Relaxed structures from a DFT study of a neutral Ge atom on Si's site in H-covered Si(001)-2×1, strained by −1.5% in its plane

They can include metastable forms and reference structures, such as a clean host or a free molecule. Learned potentials proposed many of the starting structures, and made any amorphous part.

A slab (GeH48Si223), relaxed in r2SCAN+rVV10 with the first 64 atoms held:
272
Lattice="15.1441 0 0 0 15.1441 0 0 0 32.5" pbc="T T F"
H 1.122 1.893 6
H 2.664 1.893 6
H 4.908 1.893 6
H 6.45 1.893 6
H 8.694 1.893 6
H 10.236 1.893 6
H 12.48 1.893 6
H 14.022 1.893 6
H 1.122 5.679 6
H 2.664 5.679 6
H 4.908 5.679 6
H 6.45 5.679 6
H 8.694 5.679 6
H 10.236 5.679 6
H 12.48 5.679 6
H 14.022 5.679 6
H 1.122 9.465 6
H 2.664 9.465 6
H 4.908 9.465 6
H 6.45 9.465 6
H 8.694 9.465 6
H 10.236 9.465 6
H 12.48 9.465 6
H 14.022 9.465 6
H 1.122 13.251 6
H 2.664 13.251 6
H 4.908 13.251 6
H 6.45 13.251 6
H 8.694 13.251 6
H 10.236 13.251 6
H 12.48 13.251 6
H 14.022 13.251 6
Si 0 1.893 6.98
Si 3.786 1.893 6.98
Si 7.572 1.893 6.98
Si 11.358 1.893 6.98
Si 0 5.679 6.98
Si 3.786 5.679 6.98
Si 7.572 5.679 6.98
Si 11.358 5.679 6.98
Si 0 9.465 6.98
Si 3.786 9.465 6.98
Si 7.572 9.465 6.98
Si 11.358 9.465 6.98
Si 0 13.251 6.98
Si 3.786 13.251 6.98
Si 7.572 13.251 6.98
Si 11.358 13.251 6.98
Si 0 0 8.354
Si 3.786 0 8.354
Si 7.572 0 8.354
Si 11.358 0 8.354
Si 0 3.786 8.354
Si 3.786 3.786 8.354
Si 7.572 3.786 8.354
Si 11.358 3.786 8.354
Si 0 7.572 8.354
Si 3.786 7.572 8.354
Si 7.572 7.572 8.354
Si 11.358 7.572 8.354
Si 0 11.358 8.354
Si 3.786 11.358 8.354
Si 7.572 11.358 8.354
Si 11.358 11.358 8.354
Si 1.893 0 9.723
Si 5.679 0 9.729
Si 9.465 0 9.723
Si 13.251 0 9.729
Si 1.893 3.786 9.723
Si 5.679 3.786 9.729
Si 9.465 3.786 9.723
Si 13.251 3.786 9.729
Si 1.893 7.572 9.723
Si 5.679 7.572 9.729
Si 9.465 7.572 9.723
Si 13.251 7.572 9.729
Si 1.893 11.358 9.723
Si 5.679 11.358 9.729
Si 9.465 11.358 9.723
Si 13.251 11.358 9.729
Si 1.893 1.893 11.094
Si 5.679 1.893 11.105
Si 9.465 1.893 11.094
Si 13.251 1.893 11.105
Si 1.893 5.679 11.093
Si 5.679 5.679 11.105
Si 9.465 5.679 11.094
Si 13.251 5.679 11.105
Si 1.893 9.465 11.094
Si 5.679 9.465 11.105
Si 9.465 9.465 11.094
Si 13.251 9.465 11.105
Si 1.893 13.251 11.092
Si 5.679 13.251 11.105
Si 9.465 13.251 11.093
Si 13.251 13.251 11.105
Si 0.007 1.893 12.474
Si 3.779 1.894 12.474
Si 7.579 1.893 12.474
Si 11.351 1.893 12.473
Si 0.007 5.679 12.473
Si 3.779 5.679 12.473
Si 7.579 5.679 12.473
Si 11.351 5.679 12.473
Si 0.007 9.465 12.474
Si 3.779 9.465 12.474
Si 7.579 9.465 12.473
Si 11.351 9.465 12.473
Si 0.008 13.251 12.473
Si 3.778 13.251 12.473
Si 7.579 13.251 12.473
Si 11.351 13.251 12.473
Si 0.012 -0.001 13.847
Si 3.774 0 13.847
Si 7.583 0 13.848
Si 11.347 0 13.847
Si 0.012 3.786 13.848
Si 3.775 3.787 13.848
Si 7.583 3.786 13.848
Si 11.347 3.786 13.848
Si 0.012 7.571 13.848
Si 3.775 7.572 13.848
Si 7.583 7.572 13.848
Si 11.347 7.572 13.848
Si 0.012 11.358 13.847
Si 3.774 11.359 13.847
Si 7.583 11.358 13.847
Si 11.347 11.359 13.847
Si 1.893 0.001 15.246
Si 5.678 -0.001 15.198
Si 9.465 0 15.244
Si 13.252 -0.001 15.198
Si 1.893 3.786 15.246
Si 5.679 3.786 15.199
Si 9.465 3.786 15.245
Si 13.251 3.786 15.2
Si 1.893 7.572 15.246
Si 5.679 7.572 15.2
Si 9.465 7.572 15.245
Si 13.251 7.572 15.2
Si 1.893 11.358 15.246
Si 5.678 11.359 15.198
Si 9.465 11.358 15.244
Si 13.252 11.359 15.198
Si 1.893 1.894 16.63
Si 5.677 1.892 16.562
Si 9.465 1.893 16.628
Si 13.253 1.891 16.562
Si 1.893 5.679 16.63
Si 5.679 5.679 16.566
Si 9.465 5.679 16.628
Si 13.251 5.679 16.566
Si 1.893 9.464 16.63
Si 5.677 9.467 16.562
Si 9.465 9.465 16.628
Si 13.253 9.467 16.562
Si 1.893 13.251 16.629
Si 5.678 13.251 16.564
Si 9.465 13.251 16.628
Si 13.252 13.251 16.564
Si 3.82 1.894 17.972
Si 7.536 1.891 17.967
Si 11.394 1.89 17.967
Si 15.111 1.894 17.972
Si 3.82 5.679 17.972
Si 7.54 5.679 17.971
Si 11.39 5.679 17.971
Si 15.111 5.679 17.972
Si 3.82 9.464 17.972
Si 7.536 9.468 17.967
Si 11.394 9.467 17.967
Si 15.111 9.464 17.972
Si 3.819 13.251 17.971
Si 7.538 13.251 17.97
Si 11.392 13.251 17.97
Si 15.111 13.251 17.971
Si 3.834 0 19.346
Si 7.524 0 19.345
Si 11.406 0 19.345
Si 15.096 0 19.346
Si 3.836 3.787 19.348
Si 7.521 3.783 19.341
Si 11.41 3.782 19.341
Si 15.095 3.787 19.348
Si 3.836 7.571 19.348
Si 7.521 7.576 19.341
Si 11.41 7.576 19.341
Si 15.095 7.571 19.348
Si 3.834 11.358 19.346
Si 7.524 11.359 19.345
Si 11.406 11.358 19.345
Si 15.096 11.358 19.346
Si 1.893 0 20.624
Si 1.893 3.786 20.625
Si 9.465 3.76 20.607
Si 1.893 7.572 20.625
Si 9.465 7.598 20.607
Si 1.893 11.358 20.624
Si 9.465 11.362 20.623
Si 9.465 15.14 20.622
Si 5.679 0 20.812
Si 13.251 0 20.812
Si 5.681 3.787 20.816
Si 13.249 3.787 20.816
Si 5.681 7.571 20.816
Si 13.249 7.571 20.816
Si 5.679 11.358 20.812
Si 13.251 11.358 20.812
Si 1.893 1.893 21.965
Si 9.465 1.885 21.964
Si 1.893 5.679 21.964
Ge 9.465 5.679 21.968
Si 1.893 9.465 21.965
Si 9.465 9.473 21.964
Si 1.893 13.251 21.964
Si 9.465 13.251 21.964
Si 5.679 1.893 22.221
Si 13.251 1.892 22.221
Si 5.679 5.679 22.229
Si 13.251 5.679 22.229
Si 5.679 9.466 22.221
Si 13.251 9.466 22.221
Si 5.679 13.251 22.22
Si 13.251 13.251 22.22
Si 0.103 1.893 23.473
Si 3.683 1.893 23.473
Si 7.676 1.893 23.472
Si 11.254 1.893 23.472
Si 0.106 5.679 23.472
Si 3.68 5.679 23.472
Si 7.655 5.679 23.513
Si 11.276 5.679 23.513
Si 0.103 9.465 23.473
Si 3.683 9.465 23.473
Si 7.676 9.465 23.472
Si 11.254 9.465 23.472
Si 0.103 13.251 23.472
Si 3.683 13.251 23.472
Si 7.675 13.251 23.471
Si 11.255 13.251 23.471
Si 0.694 0 24.715
Si 3.093 0 24.715
Si 8.266 -0.001 24.715
Si 10.664 -0.001 24.714
Si 0.694 3.786 24.716
Si 3.093 3.786 24.716
Si 8.264 3.778 24.731
Si 10.666 3.778 24.73
Si 0.694 7.572 24.716
Si 3.092 7.572 24.716
Si 8.264 7.58 24.731
Si 10.666 7.58 24.73
Si 0.694 11.358 24.715
Si 3.092 11.358 24.715
Si 8.266 11.359 24.715
Si 10.665 11.359 24.715
H 0.133 0 26.099
H 3.653 -0.001 26.099
H 7.705 -0.001 26.098
H 11.225 0 26.098
H 0.133 3.785 26.099
H 3.654 3.786 26.099
H 7.712 3.75 26.117
H 11.219 3.751 26.117
H 0.132 7.572 26.099
H 3.654 7.573 26.099
H 7.712 7.607 26.117
H 11.219 7.608 26.117
H 0.133 11.358 26.099
H 3.653 11.359 26.099
H 7.705 11.358 26.098
H 11.225 11.358 26.098

A slab (GeH48Si223), relaxed in r2SCAN+rVV10 with the first 64 atoms held:
272
Lattice="15.1441 0 0 0 15.1441 0 0 0 32.5" pbc="T T F"
H 1.122 1.893 6
H 2.664 1.893 6
H 4.908 1.893 6
H 6.45 1.893 6
H 8.694 1.893 6
H 10.236 1.893 6
H 12.48 1.893 6
H 14.022 1.893 6
H 1.122 5.679 6
H 2.664 5.679 6
H 4.908 5.679 6
H 6.45 5.679 6
H 8.694 5.679 6
H 10.236 5.679 6
H 12.48 5.679 6
H 14.022 5.679 6
H 1.122 9.465 6
H 2.664 9.465 6
H 4.908 9.465 6
H 6.45 9.465 6
H 8.694 9.465 6
H 10.236 9.465 6
H 12.48 9.465 6
H 14.022 9.465 6
H 1.122 13.251 6
H 2.664 13.251 6
H 4.908 13.251 6
H 6.45 13.251 6
H 8.694 13.251 6
H 10.236 13.251 6
H 12.48 13.251 6
H 14.022 13.251 6
Si 0 1.893 6.98
Si 3.786 1.893 6.98
Si 7.572 1.893 6.98
Si 11.358 1.893 6.98
Si 0 5.679 6.98
Si 3.786 5.679 6.98
Si 7.572 5.679 6.98
Si 11.358 5.679 6.98
Si 0 9.465 6.98
Si 3.786 9.465 6.98
Si 7.572 9.465 6.98
Si 11.358 9.465 6.98
Si 0 13.251 6.98
Si 3.786 13.251 6.98
Si 7.572 13.251 6.98
Si 11.358 13.251 6.98
Si 0 0 8.354
Si 3.786 0 8.354
Si 7.572 0 8.354
Si 11.358 0 8.354
Si 0 3.786 8.354
Si 3.786 3.786 8.354
Si 7.572 3.786 8.354
Si 11.358 3.786 8.354
Si 0 7.572 8.354
Si 3.786 7.572 8.354
Si 7.572 7.572 8.354
Si 11.358 7.572 8.354
Si 0 11.358 8.354
Si 3.786 11.358 8.354
Si 7.572 11.358 8.354
Si 11.358 11.358 8.354
Si 1.893 0 9.723
Si 5.679 0 9.729
Si 9.465 0 9.723
Si 13.251 0 9.728
Si 1.893 3.786 9.723
Si 5.679 3.786 9.729
Si 9.465 3.786 9.723
Si 13.251 3.786 9.729
Si 1.893 7.572 9.723
Si 5.679 7.572 9.729
Si 9.465 7.572 9.723
Si 13.251 7.572 9.729
Si 1.893 11.358 9.723
Si 5.679 11.358 9.729
Si 9.465 11.358 9.723
Si 13.251 11.358 9.729
Si 1.893 1.893 11.094
Si 5.679 1.893 11.105
Si 9.465 1.893 11.094
Si 13.251 1.892 11.104
Si 1.893 5.679 11.094
Si 5.679 5.679 11.105
Si 9.465 5.679 11.094
Si 13.251 5.679 11.105
Si 1.893 9.465 11.094
Si 5.679 9.465 11.105
Si 9.465 9.465 11.094
Si 13.251 9.465 11.105
Si 1.893 13.251 11.094
Si 5.679 13.251 11.105
Si 9.465 13.251 11.094
Si 13.251 13.252 11.105
Si 0.006 1.892 12.473
Si 3.779 1.893 12.474
Si 7.579 1.892 12.474
Si 11.352 1.892 12.473
Si 0.007 5.679 12.473
Si 3.779 5.679 12.473
Si 7.579 5.679 12.473
Si 11.351 5.679 12.473
Si 0.007 9.465 12.473
Si 3.779 9.466 12.473
Si 7.579 9.465 12.474
Si 11.351 9.465 12.473
Si 0.006 13.252 12.473
Si 3.779 13.252 12.474
Si 7.579 13.251 12.474
Si 11.352 13.252 12.473
Si 0.011 0 13.849
Si 3.775 0 13.849
Si 7.583 0 13.849
Si 11.347 0 13.849
Si 0.01 3.785 13.846
Si 3.775 3.786 13.848
Si 7.583 3.786 13.848
Si 11.348 3.785 13.846
Si 0.011 7.572 13.848
Si 3.775 7.572 13.848
Si 7.583 7.572 13.848
Si 11.347 7.572 13.848
Si 0.01 11.359 13.846
Si 3.775 11.359 13.848
Si 7.583 11.358 13.848
Si 11.348 11.36 13.846
Si 1.893 0 15.246
Si 5.679 0 15.201
Si 9.465 0 15.246
Si 13.251 0 15.2
Si 1.892 3.784 15.242
Si 5.679 3.786 15.2
Si 9.467 3.784 15.242
Si 13.251 3.786 15.2
Si 1.893 7.572 15.244
Si 5.679 7.572 15.2
Si 9.465 7.572 15.244
Si 13.251 7.572 15.2
Si 1.892 11.36 15.242
Si 5.679 11.358 15.2
Si 9.467 11.36 15.242
Si 13.251 11.358 15.2
Si 1.894 1.893 16.629
Si 5.679 1.893 16.567
Si 9.464 1.893 16.629
Si 13.251 1.893 16.566
Si 1.891 5.676 16.624
Si 5.679 5.679 16.565
Si 9.468 5.676 16.624
Si 13.251 5.679 16.565
Si 1.891 9.468 16.624
Si 5.679 9.465 16.565
Si 9.468 9.468 16.624
Si 13.251 9.465 16.566
Si 1.894 13.251 16.629
Si 5.679 13.251 16.567
Si 9.464 13.251 16.629
Si 13.251 13.251 16.566
Si 3.819 1.893 17.973
Si 7.539 1.894 17.973
Si 11.391 1.893 17.971
Si 15.112 1.893 17.971
Si 3.815 5.675 17.967
Si 7.543 5.675 17.967
Si 11.391 5.679 17.971
Si 15.112 5.679 17.971
Si 3.815 9.469 17.967
Si 7.543 9.47 17.967
Si 11.391 9.465 17.971
Si 15.112 9.465 17.971
Si 3.819 13.251 17.973
Si 7.539 13.251 17.973
Si 11.391 13.251 17.971
Si 15.112 13.251 17.971
Si 3.834 0 19.348
Si 7.524 0 19.348
Si 11.405 0 19.345
Si 15.098 0 19.345
Si 3.834 3.787 19.349
Si 7.524 3.787 19.349
Si 11.406 3.786 19.346
Si 15.097 3.786 19.346
Si 3.809 7.572 19.328
Si 7.55 7.572 19.328
Si 11.408 7.572 19.346
Si 15.094 7.572 19.346
Si 3.834 11.358 19.349
Si 7.524 11.358 19.348
Si 11.405 11.358 19.346
Si 15.097 11.358 19.346
Si 1.893 0 20.626
Si 9.465 0 20.626
Si 1.893 3.786 20.626
Si 9.465 3.786 20.626
Si 1.887 7.572 20.628
Si 9.471 7.572 20.628
Si 1.893 11.358 20.626
Si 9.465 11.358 20.626
Si 5.679 0 20.816
Si 13.251 0 20.809
Si 5.679 3.78 20.817
Si 13.251 3.786 20.812
Ge 5.679 7.572 20.819
Si 13.251 7.572 20.812
Si 5.679 11.364 20.817
Si 13.251 11.358 20.812
Si 1.893 1.893 21.966
Si 9.465 1.893 21.966
Si 1.895 5.678 21.968
Si 9.463 5.678 21.968
Si 1.895 9.466 21.968
Si 9.463 9.466 21.968
Si 1.893 13.251 21.966
Si 9.465 13.251 21.966
Si 5.679 1.89 22.226
Si 13.251 1.892 22.217
Si 5.679 5.651 22.247
Si 13.251 5.679 22.22
Si 5.679 9.493 22.247
Si 13.251 9.465 22.22
Si 5.679 13.254 22.226
Si 13.251 13.252 22.217
Si 0.101 1.892 23.471
Si 3.681 1.893 23.476
Si 7.678 1.893 23.476
Si 11.257 1.892 23.471
Si 0.103 5.679 23.473
Si 3.679 5.673 23.485
Si 7.68 5.673 23.485
Si 11.256 5.679 23.473
Si 0.103 9.466 23.473
Si 3.678 9.471 23.484
Si 7.68 9.471 23.485
Si 11.255 9.466 23.473
Si 0.101 13.252 23.471
Si 3.681 13.251 23.476
Si 7.678 13.251 23.476
Si 11.257 13.252 23.471
Si 0.69 0 24.716
Si 3.089 0 24.718
Si 8.269 0 24.718
Si 10.668 0 24.716
Si 0.685 3.784 24.717
Si 3.083 3.781 24.725
Si 8.276 3.781 24.725
Si 10.673 3.784 24.717
Si 0.692 7.572 24.717
Si 3.091 7.572 24.721
Si 8.267 7.572 24.721
Si 10.666 7.572 24.716
Si 0.685 11.36 24.718
Si 3.083 11.363 24.725
Si 8.275 11.363 24.725
Si 10.673 11.36 24.718
H 0.128 0 26.099
H 3.648 0 26.102
H 7.71 0 26.102
H 11.23 0 26.098
H 0.119 3.783 26.099
H 3.642 3.778 26.109
H 7.717 3.777 26.11
H 11.24 3.783 26.098
H 0.13 7.572 26.099
H 3.648 7.573 26.106
H 7.71 7.572 26.106
H 11.228 7.572 26.099
H 0.119 11.361 26.099
H 3.641 11.367 26.109
H 7.717 11.366 26.11
H 11.24 11.361 26.099

A slab (GeH48Si223), relaxed in r2SCAN+rVV10 with the first 64 atoms held:
272
Lattice="15.1441 0 0 0 15.1441 0 0 0 32.5" pbc="T T F"
H 1.122 1.893 6
H 2.664 1.893 6
H 4.908 1.893 6
H 6.45 1.893 6
H 8.694 1.893 6
H 10.236 1.893 6
H 12.48 1.893 6
H 14.022 1.893 6
H 1.122 5.679 6
H 2.664 5.679 6
H 4.908 5.679 6
H 6.45 5.679 6
H 8.694 5.679 6
H 10.236 5.679 6
H 12.48 5.679 6
H 14.022 5.679 6
H 1.122 9.465 6
H 2.664 9.465 6
H 4.908 9.465 6
H 6.45 9.465 6
H 8.694 9.465 6
H 10.236 9.465 6
H 12.48 9.465 6
H 14.022 9.465 6
H 1.122 13.251 6
H 2.664 13.251 6
H 4.908 13.251 6
H 6.45 13.251 6
H 8.694 13.251 6
H 10.236 13.251 6
H 12.48 13.251 6
H 14.022 13.251 6
Si 0 1.893 6.98
Si 3.786 1.893 6.98
Si 7.572 1.893 6.98
Si 11.358 1.893 6.98
Si 0 5.679 6.98
Si 3.786 5.679 6.98
Si 7.572 5.679 6.98
Si 11.358 5.679 6.98
Si 0 9.465 6.98
Si 3.786 9.465 6.98
Si 7.572 9.465 6.98
Si 11.358 9.465 6.98
Si 0 13.251 6.98
Si 3.786 13.251 6.98
Si 7.572 13.251 6.98
Si 11.358 13.251 6.98
Si 0 0 8.354
Si 3.786 0 8.354
Si 7.572 0 8.354
Si 11.358 0 8.354
Si 0 3.786 8.354
Si 3.786 3.786 8.354
Si 7.572 3.786 8.354
Si 11.358 3.786 8.354
Si 0 7.572 8.354
Si 3.786 7.572 8.354
Si 7.572 7.572 8.354
Si 11.358 7.572 8.354
Si 0 11.358 8.354
Si 3.786 11.358 8.354
Si 7.572 11.358 8.354
Si 11.358 11.358 8.354
Si 1.893 0 9.722
Si 5.679 0 9.729
Si 9.465 0 9.723
Si 13.251 0 9.729
Si 1.893 3.786 9.723
Si 5.679 3.786 9.729
Si 9.465 3.786 9.723
Si 13.251 3.786 9.729
Si 1.893 7.572 9.723
Si 5.679 7.572 9.729
Si 9.465 7.572 9.723
Si 13.251 7.572 9.729
Si 1.893 11.358 9.723
Si 5.679 11.358 9.729
Si 9.465 11.358 9.723
Si 13.251 11.358 9.729
Si 1.893 1.892 11.093
Si 5.679 1.893 11.106
Si 9.465 1.893 11.094
Si 13.251 1.893 11.106
Si 1.893 5.679 11.093
Si 5.679 5.679 11.105
Si 9.465 5.679 11.094
Si 13.251 5.679 11.105
Si 1.893 9.465 11.093
Si 5.679 9.465 11.105
Si 9.465 9.465 11.094
Si 13.251 9.465 11.105
Si 1.893 13.252 11.093
Si 5.679 13.251 11.106
Si 9.465 13.251 11.094
Si 13.251 13.251 11.106
Si 0.008 1.892 12.473
Si 3.779 1.892 12.473
Si 7.579 1.893 12.474
Si 11.351 1.893 12.474
Si 0.007 5.679 12.473
Si 3.779 5.679 12.473
Si 7.579 5.679 12.474
Si 11.351 5.679 12.474
Si 0.007 9.465 12.473
Si 3.779 9.465 12.473
Si 7.579 9.465 12.474
Si 11.351 9.465 12.474
Si 0.008 13.252 12.473
Si 3.779 13.252 12.473
Si 7.579 13.251 12.474
Si 11.351 13.251 12.474
Si 0.011 0 13.848
Si 3.775 0 13.848
Si 7.583 0 13.849
Si 11.347 0 13.848
Si 0.013 3.785 13.846
Si 3.773 3.785 13.846
Si 7.584 3.786 13.848
Si 11.347 3.786 13.848
Si 0.012 7.572 13.848
Si 3.775 7.572 13.847
Si 7.583 7.572 13.848
Si 11.347 7.572 13.848
Si 0.013 11.359 13.846
Si 3.773 11.36 13.846
Si 7.584 11.358 13.848
Si 11.346 11.358 13.848
Si 1.893 0 15.245
Si 5.679 0 15.2
Si 9.465 0 15.246
Si 13.251 0 15.2
Si 1.893 3.786 15.245
Si 5.677 3.784 15.197
Si 9.465 3.787 15.246
Si 13.253 3.784 15.197
Si 1.893 7.572 15.245
Si 5.679 7.572 15.199
Si 9.465 7.572 15.244
Si 13.252 7.572 15.199
Si 1.893 11.358 15.245
Si 5.677 11.36 15.197
Si 9.465 11.358 15.246
Si 13.253 11.36 15.197
Si 1.893 1.893 16.629
Si 5.679 1.893 16.566
Si 9.465 1.893 16.629
Si 13.251 1.893 16.566
Si 1.893 5.679 16.629
Si 5.676 5.676 16.561
Si 9.465 5.681 16.63
Si 13.254 5.676 16.561
Si 1.893 9.465 16.629
Si 5.676 9.468 16.561
Si 9.465 9.464 16.629
Si 13.254 9.468 16.561
Si 1.893 13.251 16.629
Si 5.679 13.251 16.565
Si 9.465 13.251 16.629
Si 13.251 13.251 16.566
Si 3.819 1.893 17.972
Si 7.539 1.894 17.972
Si 11.391 1.894 17.972
Si 15.111 1.893 17.972
Si 3.819 5.679 17.971
Si 7.535 5.676 17.967
Si 11.396 5.676 17.967
Si 15.111 5.679 17.971
Si 3.819 9.465 17.971
Si 7.535 9.469 17.967
Si 11.396 9.468 17.967
Si 15.111 9.465 17.971
Si 3.819 13.251 17.972
Si 7.539 13.251 17.972
Si 11.391 13.25 17.972
Si 15.111 13.251 17.972
Si 3.834 0 19.346
Si 7.524 0 19.346
Si 11.406 0 19.346
Si 15.096 0 19.346
Si 3.834 3.786 19.346
Si 7.524 3.787 19.347
Si 11.406 3.787 19.348
Si 15.096 3.786 19.346
Si 3.832 7.572 19.346
Si 7.497 7.572 19.33
Si 11.433 7.572 19.33
Si 15.099 7.572 19.346
Si 3.834 11.358 19.346
Si 7.524 11.358 19.347
Si 11.406 11.357 19.347
Si 15.096 11.358 19.346
Si 1.893 0 20.625
Si 9.465 0 20.625
Si 1.893 3.786 20.625
Si 9.465 3.78 20.627
Si 1.893 7.572 20.625
Ge 9.465 7.572 20.626
Si 1.893 11.358 20.625
Si 9.465 11.364 20.627
Si 5.679 0 20.813
Si 13.251 0 20.813
Si 5.679 3.786 20.813
Si 13.252 3.786 20.814
Si 5.673 7.572 20.815
Si 13.257 7.572 20.815
Si 5.679 11.359 20.813
Si 13.251 11.359 20.813
Si 1.893 1.893 21.965
Si 9.465 1.89 21.966
Si 1.893 5.679 21.965
Si 9.465 5.653 21.988
Si 1.893 9.465 21.965
Si 9.465 9.492 21.988
Si 1.893 13.251 21.965
Si 9.465 13.255 21.967
Si 5.679 1.893 22.222
Si 13.251 1.893 22.222
Si 5.68 5.677 22.223
Si 13.25 5.678 22.223
Si 5.68 9.467 22.223
Si 13.25 9.467 22.223
Si 5.68 13.251 22.222
Si 13.251 13.251 22.222
Si 0.103 1.893 23.473
Si 3.683 1.893 23.473
Si 7.676 1.893 23.474
Si 11.254 1.893 23.474
Si 0.104 5.679 23.473
Si 3.682 5.679 23.473
Si 7.671 5.673 23.486
Si 11.259 5.673 23.485
Si 0.104 9.465 23.473
Si 3.682 9.465 23.473
Si 7.671 9.471 23.485
Si 11.259 9.471 23.485
Si 0.103 13.251 23.473
Si 3.683 13.251 23.473
Si 7.676 13.251 23.474
Si 11.254 13.251 23.474
Si 0.694 0 24.716
Si 3.092 0 24.716
Si 8.265 0 24.717
Si 10.665 0 24.717
Si 0.694 3.786 24.716
Si 3.093 3.786 24.716
Si 8.265 3.78 24.727
Si 10.666 3.78 24.727
Si 0.694 7.572 24.716
Si 3.093 7.572 24.716
Si 8.265 7.572 24.718
Si 10.665 7.572 24.718
Si 0.694 11.358 24.716
Si 3.092 11.358 24.716
Si 8.265 11.364 24.727
Si 10.666 11.364 24.727
H 0.133 0 26.1
H 3.653 0 26.099
H 7.705 0 26.101
H 11.225 0 26.1
H 0.133 3.786 26.099
H 3.654 3.786 26.099
H 7.706 3.768 26.112
H 11.224 3.768 26.111
H 0.133 7.572 26.099
H 3.653 7.573 26.099
H 7.709 7.572 26.104
H 11.221 7.572 26.103
H 0.133 11.358 26.099
H 3.653 11.358 26.099
H 7.706 11.375 26.112
H 11.224 11.376 26.111
